Relaxed surfaces of SbOCl (P4/nmm)

Miller indices refer to the conventional cell with roughly a = 3.8 Å, c = 7.9 Å. A slab's termination, or an adsorbate's site, needn't be the most stable one. Unless it was free, the lattice is the bulk crystal's, which may come from another functional.

A (001) slab (4 Cl, 4 O and 4 Sb atoms), relaxed in r2SCAN+rVV10:
12
Lattice="3.763 0 0 0 3.763 0 0 0 26.9655" pbc="T T F"
Cl 2.822 2.822 7.145
Sb 0.941 0.941 8.508
O 2.822 0.941 9.726
O 0.941 2.822 9.726
Sb 2.822 2.822 10.945
Cl 0.941 0.941 12.285
Cl 2.822 2.822 14.681
Sb 0.941 0.941 16.021
O 2.822 0.941 17.24
O 0.941 2.822 17.24
Sb 2.822 2.822 18.458
Cl 0.941 0.941 19.82

A (001) slab (6 Cl, 6 O and 6 Sb atoms), relaxed in r2SCAN+rVV10 with the first 6 atoms held:
18
Lattice="3.763 0 0 0 3.763 0 0 0 34.5262" pbc="T T F"
Cl 2.822 2.822 14.701
Sb 0.941 0.941 16.044
O 2.822 0.941 17.263
O 0.941 2.822 17.263
Sb 2.822 2.822 18.482
Cl 0.941 0.941 19.825
Cl 2.822 2.822 7.145
Sb 0.941 0.941 8.508
O 2.822 0.941 9.726
O 0.941 2.822 9.726
Sb 2.822 2.822 10.945
Cl 0.941 0.941 12.285
Cl 2.822 2.822 22.241
Sb 0.941 0.941 23.582
O 2.822 0.941 24.8
O 0.941 2.822 24.8
Sb 2.822 2.822 26.019
Cl 0.941 0.941 27.381
